Relaxed surfaces of MnNi3Al4 (R-3m)

Miller indices refer to the conventional cell with roughly a = 4.1 Å, c = 20.3 Å. A slab's termination, or an adsorbate's site, needn't be the most stable one. Unless it was free, the lattice is the bulk crystal's, which may come from another functional.

A (11-20) slab (40 Al, 10 Mn and 30 Ni atoms), relaxed in r2SCAN:
80
Lattice="7.1202 0 0 -2.3734 13.4848 0 0 0 22.5017" pbc="T T F"
Mn 0 0 6.901
Mn 2.373 6.742 6.901
Al 4.664 0.971 6.964
Al 4.829 5.771 6.964
Al -0.082 7.714 6.964
Al 0.082 12.513 6.964
Al -0.019 2.664 7.114
Al 2.392 4.079 7.114
Al 2.354 9.406 7.114
Al 4.766 10.821 7.114
Ni 2.286 1.569 7.279
Ni 4.747 3.371 7.289
Ni 0.087 5.173 7.279
Ni 4.66 8.311 7.279
Ni 0 10.114 7.289
Ni 2.461 11.916 7.279
Mn 3.56 0 9.13
Mn -1.187 6.742 9.13
Al 1.114 0.917 9.176
Ni 5.874 1.616 9.215
Al 3.538 2.602 9.202
Ni 1.187 3.371 9.245
Al 5.956 4.14 9.202
Ni 3.62 5.126 9.215
Al 1.259 5.825 9.176
Al 3.488 7.66 9.176
Ni 1.127 8.359 9.215
Al -1.209 9.344 9.202
Ni 3.56 10.114 9.245
Al 1.209 10.883 9.202
Ni -1.127 11.869 9.215
Al 3.633 12.567 9.176
Mn 0 0 11.251
Al 4.718 0.935 11.251
Ni 2.34 1.606 11.251
Al -0.019 2.588 11.251
Ni 4.747 3.371 11.251
Al 2.392 4.154 11.251
Ni 0.034 5.136 11.251
Al 4.775 5.808 11.251
Mn 2.373 6.742 11.251
Al -0.028 7.677 11.251
Ni 4.713 8.349 11.251
Al 2.355 9.331 11.251
Ni 0 10.114 11.251
Al 4.765 10.896 11.251
Ni 2.407 11.879 11.251
Al 0.028 12.55 11.251
Al 1.114 0.917 13.326
Ni 5.874 1.616 13.287
Al 3.538 2.602 13.3
Ni 1.187 3.371 13.257
Al 5.956 4.14 13.3
Ni 3.62 5.126 13.287
Al 1.259 5.825 13.326
Al 3.488 7.66 13.326
Ni 1.127 8.359 13.287
Al -1.209 9.344 13.3
Ni 3.56 10.114 13.257
Al 1.209 10.883 13.3
Ni -1.127 11.869 13.287
Al 3.633 12.567 13.326
Mn 3.56 0 13.372
Mn -1.187 6.742 13.372
Ni 2.286 1.569 15.223
Ni 4.747 3.371 15.213
Ni 0.087 5.173 15.223
Ni 4.66 8.311 15.223
Ni 0 10.114 15.213
Ni 2.461 11.916 15.223
Al -0.019 2.664 15.388
Al 2.392 4.079 15.388
Al 2.354 9.406 15.388
Al 4.766 10.821 15.388
Al 4.664 0.971 15.537
Al 4.829 5.771 15.537
Al -0.082 7.714 15.537
Al 0.082 12.513 15.537
Mn 0 0 15.601
Mn 2.373 6.742 15.601

A (01-18) slab (40 Al, 10 Mn and 30 Ni atoms), relaxed in r2SCAN:
80
Lattice="4.1109 0 0 0 23.2885 0 0 0 22.7082" pbc="T T F"
Al 0 7.174 7.003
Mn 2.055 8.763 6.983
Al 0 18.818 7.003
Mn 2.055 20.408 6.983
Al 0 4.275 7.139
Al 0 15.919 7.139
Al 0 1.49 7.247
Al 0 10.355 7.21
Al 0 13.135 7.247
Al 0 21.999 7.21
Ni 2.055 0.023 7.384
Ni 2.055 2.863 7.363
Ni 2.055 5.857 7.431
Ni 2.055 11.668 7.384
Ni 2.055 14.508 7.363
Ni 2.055 17.501 7.431
Al 2.055 4.309 9.22
Mn 0 5.88 9.238
Al 2.055 15.954 9.22
Mn 0 17.525 9.238
Al 2.055 1.42 9.28
Al 2.055 7.424 9.304
Ni 0 8.738 9.268
Al 2.055 10.219 9.313
Ni 0 11.624 9.318
Al 2.055 13.064 9.28
Al 2.055 19.068 9.304
Ni 0 20.382 9.268
Al 2.055 21.863 9.313
Ni 0 23.268 9.318
Ni 0 2.955 9.423
Ni 0 14.599 9.423
Al 0 1.382 11.298
Ni 2.055 5.842 11.259
Al 0 10.161 11.31
Al 0 13.026 11.298
Ni 2.055 17.486 11.259
Al 0 21.805 11.31
Ni 2.055 0.031 11.449
Mn 2.055 2.937 11.354
Al 0 4.491 11.41
Al 0 7.356 11.398
Ni 2.055 8.759 11.354
Ni 2.055 11.675 11.449
Mn 2.055 14.581 11.354
Al 0 16.135 11.41
Al 0 19.001 11.398
Ni 2.055 20.403 11.354
Ni 0 2.918 13.285
Ni 0 14.562 13.285
Al 2.055 4.453 13.428
Ni 0 5.894 13.39
Al 2.055 7.298 13.395
Ni 0 8.779 13.44
Al 2.055 10.093 13.405
Al 2.055 16.098 13.428
Ni 0 17.538 13.39
Al 2.055 18.943 13.395
Ni 0 20.424 13.44
Al 2.055 21.737 13.405
Al 2.055 1.564 13.488
Mn 0 11.637 13.47
Al 2.055 13.208 13.488
Mn 0 23.281 13.47
Ni 2.055 0.016 15.277
Ni 2.055 3.01 15.345
Ni 2.055 5.85 15.324
Ni 2.055 11.661 15.277
Ni 2.055 14.654 15.345
Ni 2.055 17.494 15.324
Al 0 4.383 15.462
Al 0 7.162 15.498
Al 0 16.027 15.462
Al 0 18.807 15.498
Al 0 1.598 15.57
Al 0 13.242 15.57
Mn 2.055 8.754 15.725
Al 0 10.344 15.705
Mn 2.055 20.398 15.725
Al 0 21.988 15.705

A (0001) slab (16 Al, 4 Mn and 12 Ni atoms, net moment 1 μB), relaxed in r2SCAN:
32
Lattice="4.1109 0 0 0 7.1202 0 0 0 27.7648" pbc="T T F"
Mn 0 2.353 7.234
Al 2.055 3.78 8.006
Al 0 6.981 8.076
Ni 2.055 1.263 8.722
Ni 0 4.688 8.89
Al 2.055 5.961 9.652
Al 0 2.356 9.813
Ni 2.055 3.582 10.444
Ni 0 7.085 10.479
Al 2.055 1.18 11.249
Al 0 4.744 11.302
Ni 0 2.363 12.334
Ni 2.055 5.939 12.277
Al 2.055 3.569 12.903
Al 0 7.108 12.905
Mn 2.055 1.187 13.882
Mn 0 4.747 13.882
Al 0 2.385 14.86
Al 2.055 5.925 14.861
Ni 0 0.011 15.431
Ni 2.055 3.554 15.488
Al 2.055 1.193 16.515
Al 0 4.75 16.463
Ni 0 2.408 17.285
Ni 2.055 5.911 17.321
Al 0 0.018 17.952
Al 2.055 3.532 18.112
Ni 0 4.805 18.875
Ni 2.055 1.111 19.043
Al 0 2.513 19.689
Al 2.055 5.714 19.759
Mn 0 0.02 20.53

A (01-15) slab (32 Al, 8 Mn and 24 Ni atoms), relaxed in r2SCAN:
64
Lattice="4.1109 0 0 0 17.9629 0 0 0 25.4906" pbc="T T F"
Mn 2.055 6.958 7.113
Al 0 8.593 7.224
Al 0 5.452 7.6
Ni 2.055 4.209 8.32
Al 2.055 11.622 8.318
Al 0 2.695 8.373
Ni 0 13.065 8.371
Ni 2.055 1.419 8.95
Ni 0 10.365 8.867
Al 2.055 8.962 9.039
Al 0 0.078 9.124
Ni 0 7.515 9.471
Al 0 15.365 9.501
Ni 2.055 16.695 9.563
Al 2.055 6.22 9.69
Mn 2.055 13.846 9.697
Mn 0 4.716 10.072
Al 0 12.233 10.444
Al 2.055 3.2 10.464
Ni 2.055 10.836 10.764
Ni 0 1.909 10.943
Al 0 9.357 11.075
Al 2.055 0.437 11.189
Ni 2.055 7.956 11.365
Ni 0 16.99 11.453
Al 2.055 15.631 11.74
Al 0 6.654 11.814
Ni 0 14.213 11.946
Ni 2.055 5.174 11.973
Al 2.055 12.872 12.306
Al 0 3.885 12.515
Mn 0 11.308 12.701
Mn 2.055 2.377 12.79
Al 2.055 9.8 12.976
Al 0 0.813 13.184
Ni 0 8.51 13.519
Ni 2.055 17.435 13.544
Al 2.055 7.03 13.678
Al 0 16.018 13.75
Ni 2.055 14.658 14.037
Ni 0 5.729 14.128
Al 0 13.249 14.301
Al 2.055 4.327 14.418
Ni 2.055 11.776 14.547
Ni 0 2.848 14.728
Al 2.055 1.451 15.047
Al 0 10.485 15.027
Mn 2.055 8.969 15.42
Al 0 7.464 15.802
Mn 0 17.801 15.793
Ni 0 14.953 15.927
Ni 2.055 6.169 16.021
Al 2.055 16.284 15.989
Al 2.055 13.607 16.366
Al 0 4.722 16.453
Ni 0 12.266 16.54
Ni 2.055 3.319 16.625
Ni 2.055 0.619 17.12
Al 2.055 10.991 17.117
Al 0 2.062 17.174
Ni 0 9.476 17.17
Al 2.055 8.233 17.891
Al 2.055 5.09 18.269
Mn 0 6.726 18.378
